Relaxed structures: amorphous Si70H24O6 at 2.123 g/cm³

A learned potential made each cell by melting and quenching, and DFT then relaxed it at 0 K.

A cell of the glass, at a fixed density (H28O7Si82), relaxed in r2SCAN+rVV10:
117
Lattice="12.4094 0 0 0 12.4094 0 0 0 12.4094" pbc="T T T"
Si 9.44 6.088 0.042
Si 6.484 6.786 0.116
Si 2.683 7.352 0.11
Si 11.209 2.351 0.163
Si 3.009 11.996 0.444
Si 8.512 10.365 0.633
O 7.991 6.53 0.688
H 5.967 1.885 0.792
Si 0.036 4.197 0.821
Si 0.51 7.937 0.802
H 7.095 3.983 0.901
H 8.657 8.985 1.185
Si 5.156 11.62 1.256
Si 11.43 6.194 1.437
O 5.511 6.575 1.403
Si 6.74 2.772 1.676
H 3.538 5.164 1.722
Si 1.734 2.817 1.769
Si 10.347 11.627 1.826
Si 4.243 7.549 1.883
O 8.676 11.476 1.887
H 7.952 2.047 2.126
H 5.718 0.206 2.205
Si 11.167 1.264 2.229
Si 1.874 11.465 2.353
Si 0.692 9.434 2.534
Si 5.028 9.693 2.512
H 8.483 4.394 2.561
Si 3.296 4.114 2.737
Si 0.904 1.032 3.057
H 6.337 9.449 3.203
Si 5.343 3.317 3.449
Si 11.111 10.131 3.424
Si 10.914 5.881 3.676
H 10.062 9.101 3.654
H 7.327 0.25 3.752
Si 9.3 4.215 3.792
Si 3.502 10.778 3.886
Si 10.005 2.013 4.113
H 6.029 6.399 4.064
Si 3.473 7.215 4.056
H 10.18 7.074 4.171
Si 2.116 8.978 4.266
Si 2.426 5.232 4.554
Si 8.272 0.649 4.823
Si 5.864 5.137 4.821
H 4.472 7.619 5.089
Si 0.222 5.49 5.219
Si 5.18 1.86 5.252
H 6.12 11.206 5.258
Si 0.627 0.687 5.37
Si 4.855 11.965 5.367
Si 11.969 10.96 5.453
Si 7.895 4.469 5.641
H 9.486 8.5 5.654
H 7.703 10.115 6.045
Si 11.21 1.887 6.146
Si 7.301 2.29 6.129
Si 3.955 4.936 6.238
Si 1.005 9.347 6.164
H 6.321 7.705 6.508
Si 8.397 11.361 6.459
Si 0.019 7.322 6.633
Si 10.116 7.716 6.741
Si 12.147 3.865 6.841
Si 3.83 2.732 6.931
Si 2.192 1.078 7.101
Si 9.261 5.652 7.063
Si 10.485 10.917 7.246
H 3.84 6.022 7.28
Si 3.77 11.793 7.396
H 1.025 3.636 7.573
Si 2.527 9.898 7.799
Si 6.543 8.127 7.912
H 7.863 8.814 8.023
Si 11.016 0.559 8.176
H 5.546 9.142 8.314
Si 7.328 1.969 8.384
Si 10.636 4.505 8.483
Si 3.293 7.799 8.604
Si 7.931 12.139 8.614
Si 10.207 8.961 8.702
O 6.675 6.793 8.85
Si 0.986 7.224 8.752
Si 0.756 0.808 8.943
Si 5.151 2.897 8.853
O 5.514 4.506 9.007
Si 1.24 11.006 9.403
Si 8.835 3.387 9.501
Si 12.358 9.154 9.497
Si 4.253 12.237 9.656
O 8.018 4.791 9.838
Si 6.556 5.472 9.758
Si 11.84 5.898 9.906
H 3.567 5.641 10.03
Si 9.743 0.109 10.125
H 6.862 8.673 10.24
Si 6.427 12.029 10.253
Si 4.181 1.937 10.709
Si 10.191 7.451 10.713
H 6.845 0.929 10.824
Si 3.636 8.608 10.79
Si 0.54 2.048 10.937
Si 2.926 10.79 10.921
Si 0.813 4.403 11.065
Si 9.285 2.058 11.341
Si 2.926 5.325 11.334
O 6.137 5.728 11.308
Si 5.908 8.7 11.383
H 5.331 1.901 11.64
Si 11.61 8.998 11.635
Si 10.471 10.985 11.902
H 3.815 4.386 12.063
H 9.342 4.636 12.141
Si 6.517 10.754 12.089
Si 2.427 1.732 12.213
H 8.08 1.909 12.192

A cell of the glass, at a fixed density (H28O7Si82), relaxed in r2SCAN+rVV10:
117
Lattice="12.4094 0 0 0 12.4094 0 0 0 12.4094" pbc="T T T"
Si 4.621 0.725 0.128
Si 8.369 11.531 0.109
H 5.05 3.517 0.389
Si 6.697 6.083 0.43
Si 6.306 8.369 0.423
Si 10.816 2.477 0.546
Si 11.083 4.911 0.725
Si 10.621 11.535 0.921
Si 2.787 1.759 1.298
Si 8.629 2.836 1.315
Si 6.415 12.196 1.296
Si 8.961 5.93 1.411
Si 5.167 4.521 1.498
Si 2.855 5.148 1.612
H 6.403 9.082 1.735
Si 0.48 8.077 1.771
Si 2.621 10.961 1.807
Si 2.769 8.688 1.93
H 3.237 2.886 2.171
Si 11.11 9.595 2.153
Si 0.441 4.638 2.349
Si 11.53 0.898 2.355
H 2.852 6.373 2.455
Si 9.458 7.947 2.514
Si 1.39 0.358 2.583
Si 7.287 1.444 2.598
Si 4.686 11.628 2.716
Si 8.334 4.423 3.041
H 8.181 8.53 3.019
Si 6.235 3.421 3.239
O 3.737 8.274 3.228
H 10.859 0.235 3.54
H 11.229 10.12 3.55
Si 12.053 2.838 3.624
Si 0.301 6.592 3.61
H 8.1 0.818 3.686
H 5.282 10.448 3.697
H 4.601 0.248 3.796
H 1.778 0.544 4.015
O 5.031 6.147 4.412
Si 10.511 6.926 4.36
Si 10.013 3.711 4.454
O 5.241 3.511 4.566
Si 4.27 7.576 4.577
H 1.921 9.203 4.649
H 8.938 10.095 4.559
O 2.829 4.788 4.868
H 0.261 10.842 4.912
H 9.748 0.671 5.229
Si 4.449 4.789 5.162
H 10.648 8.424 5.226
Si 5.775 10.135 5.2
Si 1.881 6.108 5.296
O 5.314 8.594 5.283
O 3.022 7.29 5.576
Si 0.981 9.769 5.636
Si 7.992 10.51 5.621
Si 9.305 1.964 5.824
H 8.006 11.979 5.775
Si 0.295 2.729 5.861
Si 9.542 5.484 5.855
H 0.359 4.23 6.017
H 12.016 12.282 6.001
O 4.908 11.1 6.154
H 6.247 1.481 6.277
H 3.3 1.677 6.26
Si 11.608 8.51 6.543
H 4.668 4.818 6.609
H 7.949 6.556 6.818
Si 7.44 1.681 7.143
Si 2.096 1.964 7.083
Si 10.993 2.182 7.349
Si 0.958 5.676 7.362
Si 11.127 6.317 7.445
Si 11.581 12.371 7.428
H 6.875 4.784 7.482
Si 2.001 10.597 7.575
H 4.749 1.622 7.743
Si 8.434 9.548 7.696
Si 4.261 10.954 7.695
H 5.028 6.532 7.767
Si 10.662 10.231 7.868
Si 7.926 7.323 8.122
Si 1.275 0.195 8.42
Si 7.288 3.674 8.383
Si 2.123 3.906 8.378
Si 4.831 0.596 8.813
H 3.477 4.421 8.771
H 3.299 7.057 8.908
Si 1.813 7.155 8.881
Si 5.722 7.158 8.921
Si 7.153 0.263 9.056
Si 5.146 9.408 9.162
Si 9.711 6.53 9.386
Si 1.416 9.322 9.421
Si 11.085 3.065 9.491
Si 7.232 10.362 9.479
Si 9.106 4.266 9.861
Si 11.561 9.781 9.974
Si 5.889 3.571 10.264
Si 0.767 3.867 10.28
Si 4.246 1.961 10.619
Si 3.388 9.612 10.704
Si 1.379 0.22 10.83
Si 5.386 5.752 10.823
Si 1.164 6.106 10.826
Si 10.54 1.307 10.875
Si 8.266 0.958 10.96
Si 10.233 8.148 11.049
Si 11.674 11.743 11.259
Si 2.044 2.345 11.509
Si 8.091 9.408 11.502
Si 7.792 3.178 11.563
Si 3.247 6.028 11.871
Si 3.083 11.489 11.965
Si 11.935 6.941 12.285
Si 3.954 8.184 12.407

A cell of the glass, at a fixed density (H28O7Si82), relaxed in r2SCAN+rVV10:
117
Lattice="12.4094 0 0 0 12.4094 0 0 0 12.4094" pbc="T T T"
Si 6.705 6.303 0
Si 10.964 7.152 0.239
Si 4.893 3.672 0.284
Si 8.591 1.276 0.428
Si 3.307 10.921 0.371
Si 5.379 11.938 0.431
H 1.652 4.91 0.571
Si 1.433 8.263 0.616
Si 10.466 2.576 0.861
O 9.613 3.986 0.877
O 9.627 6.528 0.899
Si 7.337 10.465 0.926
Si 3.648 8.748 1.13
O 7.343 5.465 1.288
Si 1.944 0.155 1.42
Si 5.179 1.661 1.398
Si 8.923 5.251 1.6
Si 11.081 10.774 1.67
Si 11.896 8.574 1.838
Si 7.271 1.698 2.292
Si 4.726 4.922 2.314
H 1.84 6.289 2.291
H 5.339 6.271 2.393
Si 3.306 1.483 2.757
Si 8.934 10.703 2.843
Si 11.737 2.811 2.852
H 7.788 2.967 2.871
H 12.083 5.932 2.858
Si 2.551 5.232 3.046
Si 0.267 11.927 3.014
Si 1.632 3.085 3.21
O 9.048 5.22 3.201
Si 4.639 8.997 3.283
H 5.371 4.079 3.358
H 11.191 4.077 3.404
H 8.258 7.559 3.435
Si 11.526 7.111 3.631
Si 7.444 12.306 3.749
H 1.637 8.263 3.808
Si 9.304 6.67 4.032
Si 5.484 11.091 4.085
H 9.972 0.564 4.339
Si 11.38 1.074 4.341
Si 2.664 9.033 4.573
Si 1.831 11.195 4.687
Si 3.581 0.341 4.813
H 6.761 4.028 4.814
Si 9.721 9.361 4.771
H 9.025 3.128 4.955
H 6.408 6.577 5.079
Si 2.387 5.862 5.237
Si 5.481 7.742 5.158
Si 1.879 2.219 5.424
H 9.019 6.374 5.46
Si 7.682 3.175 5.601
Si 0.298 6.883 5.632
Si 7.089 0.928 5.858
Si 6.194 9.8 5.978
Si 3.439 7.592 6.297
Si 11.237 10.407 6.275
Si 12.319 1.558 6.507
Si 2.849 3.979 6.504
H 11.083 4.194 6.453
Si 0.636 11.794 6.597
H 4.319 3.842 6.675
Si 4.945 0.49 6.823
Si 8.429 9.519 6.792
Si 0.403 8.855 7.044
Si 11.839 5.304 7.106
H 5.938 7.516 7.419
Si 4.57 10.636 7.424
H 8.958 5.178 7.612
Si 2.154 10.394 7.637
Si 8.042 4.009 7.722
Si 8.266 0.391 7.787
Si 9.759 11.098 7.913
Si 1.47 4.807 8.153
H 4.863 4.613 8.316
Si 8.839 7.806 8.438
Si 2.306 6.991 8.532
H 7.218 12.118 8.622
Si 6.632 7.111 8.681
Si 11.38 2.003 8.789
Si 10.812 6.52 8.783
H 1.729 1.078 8.852
Si 9.025 2.286 8.945
Si 6.204 4.864 8.872
Si 4.824 1.269 9.121
H 11.827 3.393 9.082
Si 0.247 8.031 9.195
H 5.012 2.723 9.364
H 1.368 4.107 9.464
Si 4.901 10.38 9.699
Si 2.703 0.708 9.931
H 10.402 5.621 9.903
H 3.547 4.787 10.307
Si 9.836 10.88 10.257
Si 5.766 8.407 10.409
Si 2.701 10.802 10.382
Si 2.956 6.121 10.6
Si 9.239 8.695 10.594
Si 6.025 12.233 10.596
Si 12.037 1.174 11.019
Si 8.1 2.645 11.044
Si 0.785 9.544 11.021
Si 6.528 4.352 11.093
O 10.547 7.97 11.309
Si 8.155 11.814 11.526
Si 11.602 11.278 11.701
Si 1.745 1.516 11.884
O 11.268 2.401 11.855
H 3.57 3.678 12.045
Si 4.537 7.204 11.973
Si 7.438 8.503 12.011
O 11.962 5.955 12.103
H 1.789 2.97 12.173
Si 1.21 6.084 12.184

A cell of the glass, at a fixed density (H28O7Si82), relaxed in r2SCAN+rVV10:
117
Lattice="12.4094 0 0 0 12.4094 0 0 0 12.4094" pbc="T T T"
Si 11.279 10.624 0.077
Si 2.966 11.55 0.403
Si 7.22 11.593 0.58
Si 10.955 3.966 0.77
Si 8.854 4.986 0.906
Si 6.268 1.472 0.983
H 3.164 5.126 1.017
H 5.308 5.664 0.96
Si 9.604 7.212 1.081
Si 0.8 11.245 1.305
Si 0.079 5.582 1.403
Si 9.456 11.41 1.402
Si 7.473 7.971 1.535
Si 2.452 2.14 1.662
Si 2.075 4.418 1.754
H 1.459 7.044 1.797
Si 4.126 8.381 1.955
Si 5.685 6.615 2.057
Si 11.258 2.233 2.356
Si 4.132 10.745 2.354
Si 0.707 0.884 2.523
Si 4.603 1.85 2.65
Si 7.708 2.158 2.685
Si 11.098 6.829 2.841
Si 6.351 11.145 2.81
Si 9.559 0.823 2.893
Si 2.125 7.819 2.88
Si 8.136 4.439 3.08
Si 1.022 9.805 3.101
Si 9.568 10.079 3.299
Si 7.472 9.232 3.435
Si 6.276 0.75 3.94
Si 6.154 5.319 3.925
Si 11.466 8.897 3.869
Si 2.515 4.402 3.998
Si 10.05 5.273 4.199
Si 2.644 11.064 4.205
Si 4.663 3.563 4.267
Si 11.317 3.362 4.396
H 9.471 10.96 4.52
Si 1.961 6.502 4.801
Si 1.064 0.466 4.902
Si 1.049 3.077 5.207
Si 9.49 0.466 5.304
Si 7.368 8.608 5.611
Si 6.027 6.712 5.761
Si 3.883 10.136 5.923
Si 7.16 0.166 6.024
Si 11.424 9.468 6.125
Si 11.533 11.846 6.063
Si 10.254 2.466 6.285
Si 3.753 6.6 6.32
Si 10.199 6.067 6.36
Si 0.2 6.279 6.422
Si 6.171 10.432 6.379
Si 4.392 2.699 6.474
Si 9.458 8.27 6.714
Si 2.553 1.193 6.801
H 11.422 2.003 7.098
Si 1.199 4.335 7.201
Si 2.945 8.489 7.336
Si 3.482 4.6 7.528
Si 0.601 8.33 7.451
H 11.764 12.205 7.49
Si 6.261 1.737 7.581
Si 3.059 11.481 7.58
Si 9.566 4.217 7.755
Si 6.65 5.884 7.817
H 1.662 11.067 7.93
H 8.986 10.916 8.082
O 1.687 1.61 8.152
H 9.222 8.329 8.179
H 7.822 6.656 8.321
H 9.557 0.863 8.433
Si 7.286 3.714 8.356
H 0.49 3.908 8.401
Si 6.115 9.801 8.602
H 5.55 6.351 8.712
H 5.817 8.348 8.676
H 3.394 8.738 8.74
H 0.183 8.47 8.881
O 10.595 4.373 9.058
Si 8.229 10.429 9.284
Si 4.449 11.197 9.413
Si 1.017 1.356 9.599
Si 5.787 0.677 9.663
O 12.17 2.361 9.666
Si 3.885 4.915 9.795
Si 9.526 0.83 9.93
H 9.078 9.423 9.945
O 0.384 12.284 9.877
H 3.61 6.359 9.995
Si 10.963 3.281 10.196
O 9.622 2.409 10.438
Si 6.016 4.078 10.379
H 8.725 5.55 10.392
H 10.384 8.282 10.54
H 1.835 9.731 10.473
H 2.884 4.17 10.615
H 0.362 6.117 10.598
O 2.107 1.654 10.741
Si 7.675 12.201 10.665
Si 11.443 12.266 10.873
Si 3.165 10.124 11.017
H 7.323 9.003 11.054
Si 5.289 2.126 11.417
Si 7.625 5.418 11.39
H 4.673 7.215 11.432
O 11.432 3.876 11.602
H 7.09 6.795 11.554
H 11.688 0.929 11.916
Si 0.401 6.887 11.873
H 1.72 7.58 11.946
Si 10.956 8.324 11.913
Si 3.122 1.388 12.009
Si 4.442 8.535 12.066
Si 6.619 9.4 12.306

A cell of the glass, at a fixed density (H28O7Si82), relaxed in r2SCAN+rVV10:
117
Lattice="12.4094 0 0 0 12.4094 0 0 0 12.4094" pbc="T T T"
Si 5.926 2.8 0.141
Si 11.447 3.185 0.22
Si 7.919 6.246 0.349
Si 3.046 0.768 0.562
Si 10.915 8.399 0.608
Si 11.852 11.804 0.751
H 11.684 5.402 1.124
Si 9.396 2.922 1.246
Si 8.672 0.785 1.569
H 11.608 0.533 1.671
H 1.623 4.342 1.744
Si 0.963 10.178 1.66
Si 4.319 2.398 1.839
Si 4.311 4.796 1.761
Si 3.168 11.158 1.804
Si 3.026 6.802 1.896
Si 7.571 10.092 1.949
Si 6.568 12.238 1.949
Si 11.518 6.61 1.985
Si 0.438 3.512 2.063
Si 9.914 9.993 2.18
H 9.492 3.769 2.482
Si 7.765 6.534 2.632
O 0.988 2.109 2.756
H 7.035 3.438 2.809
Si 6.347 4.747 3.006
H 12.031 4.154 3.12
Si 1.052 6.932 3.191
Si 10.01 12.286 3.221
Si 4.3 8.18 3.336
Si 6.633 8.427 3.264
Si 9.88 6.541 3.615
Si 0.313 9.087 3.719
O 0.998 12.078 3.718
O 11.168 0.959 3.775
Si 0.365 1.143 3.878
H 3.739 0.361 4.003
Si 4.704 1.499 4.019
Si 3.924 10.411 3.956
Si 10.401 8.772 4.083
Si 6.716 0.159 4.255
H 0.857 5.928 4.268
H 2.469 3.679 4.515
H 2.634 6.049 4.85
Si 1.154 10.906 4.871
Si 5.347 4.796 5.059
Si 3.974 6.641 5.076
O 2.754 10.801 5.055
Si 3.676 3.195 5.24
Si 8.849 11.915 5.245
O 0.737 1.635 5.391
H 11.033 4.173 5.443
Si 5.711 10.867 5.439
H 8.606 4.411 5.501
Si 9.903 5.132 5.47
Si 7.052 8.953 5.495
H 9.572 2.374 5.586
H 12.378 7.192 5.877
Si 9.302 9.622 5.953
H 6.246 4.712 6.234
O 0.514 11.529 6.246
H 6.438 2.366 6.285
H 2.015 9.308 6.269
Si 9.643 1.227 6.522
Si 0.32 0.698 6.671
H 9.989 5.935 6.723
H 0.494 4.204 6.775
O 11.188 0.932 7.006
H 6.901 6.29 7.209
Si 6.257 7.632 7.22
Si 3.971 7.193 7.297
Si 0.086 7.321 7.364
Si 5.74 1.951 7.535
Si 2.084 8.533 7.509
Si 3.676 3.106 7.554
Si 5.639 11.953 7.6
H 1.081 1.031 7.866
Si 0.855 5.126 7.89
Si 10.503 8.584 7.935
H 8.749 11.352 8.075
H 2.786 0.306 8.183
H 2.609 2.31 8.209
H 9.928 3.318 8.392
Si 3.183 5.282 8.365
Si 9.103 2.08 8.607
Si 7.487 11.023 8.805
Si 3.714 11.83 8.914
Si 7.236 8.705 8.972
H 10.748 11.918 9.2
Si 7.005 2.672 9.305
Si 2.545 9.889 9.272
Si 9.017 7.242 9.354
Si 11.114 10.359 9.516
Si 7.658 4.874 9.996
Si 0.593 4.29 10.057
Si 10.426 1.011 10.199
H 10.217 4.276 10.215
H 10.121 10.167 10.613
Si 0.795 10.596 10.561
Si 12.397 2.085 10.749
Si 2.649 5.249 10.705
Si 5.861 8.309 10.719
Si 6.402 1.147 11.033
Si 3.664 8.84 10.969
Si 4.314 0.111 11.074
Si 7.69 11.587 11.088
Si 11.096 4.995 11.194
Si 6.16 6.14 11.247
Si 9.801 6.986 11.551
Si 1.052 0.284 11.741
Si 4.563 4.584 11.861
Si 2.363 7.245 12.023
Si 9.706 12.232 12.08
Si 0.626 8.857 12.179
Si 7.929 4.007 12.265
Si 6.667 9.849 12.268
Si 4.442 10.535 12.365

A cell of the glass, at a fixed density (H30O7Si85), relaxed in r2SCAN+rVV10:
122
Lattice="12.5538 0 0 0 12.5538 0 0 0 12.5538" pbc="T T T"
H 6.832 0.422 0.122
H 10.947 11.863 0.299
H 6.633 6.329 0.503
H 4.518 2.559 0.67
Si 10.875 8.02 0.694
Si 3.18 10.031 0.794
O 9.925 6.692 1.004
Si 8.257 10.244 0.973
Si 0.566 7.649 1.067
Si 4.395 11.976 1.182
H 0.012 0.85 1.331
Si 0.95 9.948 1.255
H 5.817 11.574 1.254
H 6.73 2.042 1.531
Si 6.874 6.735 1.917
H 3.48 9.132 1.952
Si 9.878 2.28 2.103
H 0.956 6.83 2.248
Si 6.714 9.091 2.299
H 5.315 9.542 2.293
Si 10.119 9.605 2.251
Si 9.158 6.336 2.45
Si 11.702 0.894 2.551
Si 7.65 1.89 2.701
H 3.714 1.87 2.97
Si 3.899 0.419 3.236
Si 11.203 11.308 3.324
O 7.297 0.417 3.407
Si 9.703 4.295 3.434
Si 0.768 10.365 3.501
H 1.609 2.521 3.589
Si 5.972 5.497 3.68
H 1.075 4.459 3.837
H 3.997 9.226 3.908
Si 9.696 8.042 3.994
H 3.378 3.703 4.146
Si 7.51 3.747 4.101
H 12.228 7.571 4.058
Si 5.932 0.01 4.201
Si 0.744 1.461 4.154
Si 2.059 12.074 4.325
Si 7.669 8.97 4.41
Si 0.756 8.381 4.719
Si 4.005 4.853 4.854
Si 4.199 8.344 5.094
O 9.92 1.067 5.203
Si 0.785 4.961 5.208
Si 6.27 7.309 5.157
Si 10.181 11.969 5.299
Si 11.009 4.373 5.438
Si 2.47 6.781 5.405
H 3.527 1.995 5.488
Si 8.325 10.648 5.915
Si 6.145 11.235 5.934
Si 7.177 2.82 6.212
Si 10.637 2.154 6.267
Si 10.237 8.065 6.355
Si 0.348 1.689 6.475
Si 12.258 9.238 6.635
Si 1.832 12.285 6.628
Si 3.733 1.197 6.736
Si 5.323 4.133 6.729
Si 6.008 0.831 6.761
Si 4.595 9.813 6.846
Si 11.926 11.569 6.82
Si 1.467 3.67 7.028
Si 10.346 5.893 7.165
Si 6.255 6.193 7.156
Si 2.605 6.937 7.733
Si 8.608 9.212 7.733
Si 8.924 2.318 7.806
Si 2.756 10.656 8.061
Si 8.262 5.962 8.224
Si 1.294 8.793 8.283
Si 2.948 2.532 8.394
Si 6.173 8.996 8.413
Si 7.427 0.765 8.693
Si 1.304 5.213 8.716
Si 4.794 7.117 8.693
Si 4.788 3.676 8.99
Si 11.738 6.032 9.068
Si 11.405 12.021 9.07
H 4.47 0.398 9.194
Si 8.377 3.93 9.35
O 10.985 1.051 9.509
O 1.967 1.822 9.509
Si 9.736 10.372 9.518
Si 4.085 11.619 9.741
Si 6.566 2.561 9.897
Si 0.017 8.011 10.066
Si 6.017 10.424 10.228
Si 7.955 11.658 10.245
H 3.65 9.132 10.287
H 1.484 10.499 10.344
Si 4.556 5.501 10.36
Si 8.206 6.89 10.36
Si 0.611 11.665 10.581
Si 11.179 4.504 10.746
H 6.79 7.145 10.729
H 8.938 8.142 10.658
Si 11.152 2.124 10.773
Si 2.314 5.139 10.832
Si 1.461 1.205 10.921
H 3.349 11.859 11.007
H 4.94 1.336 11.204
Si 10.922 9.177 11.197
O 0.096 1.935 11.414
Si 9.041 4.993 11.387
H 5.495 5.411 11.512
H 5.878 9.69 11.519
Si 1.572 7.179 11.622
Si 3.483 8.513 11.63
H 2.104 3.967 11.718
H 12.186 4.784 11.83
Si 7.621 3.218 11.912
H 4.697 7.704 11.928
O 2.537 1.481 12.097
H 8.376 9.375 12.312
Si 9.457 1.818 12.384
Si 11.967 10.901 12.355
Si 8.178 12.392 12.446
Si 4.131 1.349 12.455
